Relaxed surfaces of InSe (Fm-3m)

Miller indices refer to the conventional cell with roughly a = 5.8 Å. A slab's termination, or an adsorbate's site, needn't be the most stable one. Unless it was free, the lattice is the bulk crystal's, which may come from another functional.

A (511) slab (28 In and 28 Se atoms), relaxed in r2SCAN+rVV10 with the first 26 atoms held:
56
Lattice="4.1217 0 0 0 21.4169 0 0 0 30.0449" pbc="T T F"
Se 2.061 5.949 11.657
Se 0 16.658 11.657
In 0 7.932 12.218
In 2.061 18.641 12.218
Se 2.061 9.915 12.779
Se 0 20.624 12.779
In 2.061 1.19 13.34
In 0 11.898 13.34
Se 0 3.173 13.901
Se 2.061 13.881 13.901
In 2.061 5.156 14.462
In 0 15.864 14.462
Se 0 7.139 15.022
Se 2.061 17.847 15.022
In 2.061 9.122 15.583
In 0 19.83 15.583
Se 2.061 0.397 16.144
Se 0 11.105 16.144
In 0 2.38 16.705
In 2.061 13.088 16.705
Se 2.061 4.363 17.266
Se 0 15.071 17.266
In 0 6.346 17.827
In 2.061 17.054 17.827
Se 2.061 8.329 18.388
Se 0 19.037 18.388
Se 0 0.831 7.413
In 0 13.048 7.841
In 2.061 2.529 8.039
Se 0 4.427 8.269
In 0 17.279 8.306
In 2.061 6.873 8.388
Se 2.061 15.117 8.457
In 2.061 10.707 9.391
Se 0 8.694 9.633
Se 2.061 19.535 9.625
In 0 21.27 9.916
Se 2.061 1.961 10.674
Se 0 12.837 10.802
In 0 4.04 11.021
In 2.061 14.649 11.071
In 0 10.338 18.974
In 2.061 20.946 19.024
Se 2.061 12.149 19.243
Se 0 1.608 19.371
In 2.061 3.716 20.129
Se 0 5.452 20.42
Se 2.061 16.292 20.412
In 0 14.279 20.654
Se 0 9.869 21.588
In 2.061 7.708 21.739
In 0 18.114 21.656
Se 2.061 20.559 21.776
In 0 1.041 22.006
In 2.061 11.938 22.204
Se 2.061 2.739 22.632

A (221) slab (15 In and 15 Se atoms), relaxed in r2SCAN+rVV10 with the first 12 atoms held:
30
Lattice="4.1217 0 0 0 12.365 0 0 0 28.9123" pbc="T T F"
In 0 1.374 12.027
Se 2.061 7.556 12.027
In 2.061 4.809 12.999
Se 0 10.991 12.999
Se 2.061 2.061 13.97
In 0 8.243 13.97
Se 0 5.496 14.942
In 2.061 11.678 14.942
In 0 2.748 15.913
Se 2.061 8.93 15.913
Se 0 0 16.885
In 2.061 6.183 16.885
Se 0 3.005 7.493
In 0 0.21 7.873
Se 2.061 6.314 8.442
In 2.061 3.715 8.974
Se 0 9.631 9.38
In 0 7.023 9.982
Se 2.061 0.679 10.266
In 2.061 10.342 10.97
Se 0 4.097 11.167
In 0 9.637 17.785
Se 2.061 3.426 17.923
Se 0 7.063 18.755
In 2.061 0.727 18.888
Se 2.061 10.3 19.613
In 0 4.084 20.04
Se 0 1.163 20.609
In 2.061 7.496 20.832
In 0 10.887 21.723

A (211) slab (26 In and 26 Se atoms), relaxed in r2SCAN+rVV10 with the first 24 atoms held:
52
Lattice="8.2434 0 0 0 10.096 0 0 0 29.8077" pbc="T T F"
Se 0 1.683 11.929
Se 4.122 1.683 11.929
In 0 6.731 11.929
In 4.122 6.731 11.929
In 2.061 3.365 13.119
In 6.183 3.365 13.119
Se 2.061 8.413 13.119
Se 6.183 8.413 13.119
In 0 0 14.309
In 4.122 0 14.309
Se 0 5.048 14.309
Se 4.122 5.048 14.309
Se 2.061 1.683 15.499
Se 6.183 1.683 15.499
In 2.061 6.731 15.499
In 6.183 6.731 15.499
In 0 3.365 16.689
In 4.122 3.365 16.689
Se 0 8.413 16.689
Se 4.122 8.413 16.689
In 2.061 0 17.878
In 6.183 0 17.878
Se 2.061 5.048 17.878
Se 6.183 5.048 17.878
In 8.229 9.769 7.163
Se 0.196 4.75 7.543
In 6.336 6.492 8.149
In 2.685 5.873 8.159
Se 2.017 1.38 8.534
Se 6.239 1.441 8.52
In 4.143 3.247 9.189
In 0.026 2.959 9.383
Se 4.102 8.42 9.821
Se 8.232 8.424 9.832
In 2.11 9.987 10.725
In 6.124 9.992 10.698
Se 6.205 5.154 10.922
Se 2.028 5.151 10.991
Se 4.154 1.58 18.817
Se 8.221 1.576 18.885
In 0.059 6.835 19.11
In 4.072 6.84 19.083
Se 2.08 8.407 19.986
Se 6.194 8.403 19.976
In 6.156 3.771 20.425
In 2.04 3.483 20.619
Se 8.186 5.29 21.288
Se 4.166 5.351 21.274
In 3.497 0.857 21.649
In 8.09 0.239 21.659
Se 5.987 1.981 22.265
In 6.197 7.058 22.644

A (511) slab (14 In and 14 Se atoms), relaxed in r2SCAN+rVV10 with the first 12 atoms held:
28
Lattice="4.1217 0 0 -2.0608 10.7084 0 0 0 29.484" pbc="T T F"
Se 2.061 5.949 11.657
In 0 7.932 12.218
Se 2.061 9.915 12.779
In 2.061 1.19 13.34
Se 0 3.173 13.901
In 2.061 5.156 14.462
Se 0 7.139 15.022
In 2.061 9.122 15.583
Se 2.061 0.397 16.144
In 0 2.38 16.705
Se 2.061 4.363 17.266
In 0 6.346 17.827
Se -0.001 0.846 7.39
In 2.06 2.517 8.022
Se -0.001 4.449 8.267
In 2.06 6.743 8.478
Se 0 8.832 9.592
In 2.06 10.612 9.937
Se 2.059 1.947 10.656
In -0.001 4.016 11.051
Se 2.062 8.375 18.238
In 0 10.315 18.966
Se 0 1.418 19.223
Se 0 5.768 20.396
In 2.061 3.735 20.584
Se 0.001 9.768 21.533
In 2.062 7.527 22.004
In 0.002 1.13 22.146

A (311) slab (18 In and 18 Se atoms), relaxed in r2SCAN+rVV10 with the first 18 atoms held:
36
Lattice="4.1217 0 0 0 13.6701 0 0 0 30.1574" pbc="T T F"
In 0 3.728 11.564
In 2.061 10.563 11.564
Se 2.061 5.592 12.442
Se 0 12.427 12.442
In 2.061 0.621 13.321
In 0 7.456 13.321
Se 0 2.485 14.2
Se 2.061 9.32 14.2
In 2.061 4.35 15.079
In 0 11.185 15.079
Se 0 6.214 15.957
Se 2.061 13.049 15.957
In 0 1.243 16.836
In 2.061 8.078 16.836
Se 2.061 3.107 17.715
Se 0 9.942 17.715
In 0 4.971 18.594
In 2.061 11.806 18.594
Se 0 1.295 7.35
In 0 9.692 8.057
In 2.061 2.817 8.275
Se 0 4.73 8.874
Se 2.061 11.743 9.068
In 2.061 6.858 9.345
In 0 13.567 9.706
Se 2.061 1.817 10.781
Se 0 8.857 10.863
Se 0 13.513 19.295
Se 2.061 6.882 19.376
In 0 8.802 20.452
In 2.061 1.841 20.812
Se 2.061 10.626 21.089
Se 0 3.969 21.284
In 2.061 5.882 21.882
In 0 12.677 22.1
Se 0 7.404 22.808

A (331) slab (12 In and 12 Se atoms), relaxed in r2SCAN+rVV10 with the first 10 atoms held:
24
Lattice="4.1217 0 0 2.0608 8.983 0 0 0 29.7184" pbc="T T F"
In 4.122 0.946 11.85
Se 2.061 7.092 12.519
In 2.061 4.255 13.188
Se 2.061 1.418 13.856
In 4.122 7.565 14.525
Se 4.122 4.728 15.193
In 4.122 1.891 15.862
Se 2.061 8.037 16.531
In 2.061 5.201 17.199
Se 2.061 2.364 17.868
In 4.116 0.167 7.546
Se 4.119 2.997 7.493
Se 2.059 6.121 8.822
In 2.058 3.444 9.076
Se 2.061 0.467 10.009
In 4.12 6.667 10.455
Se 4.121 3.737 11.292
In 4.121 8.489 18.533
Se 4.121 5.676 19.221
In 4.12 2.854 19.945
Se 4.12 0.115 20.372
In 2.067 6.082 21.491
Se 2.059 3.151 21.679
In 2.058 0.338 22.536
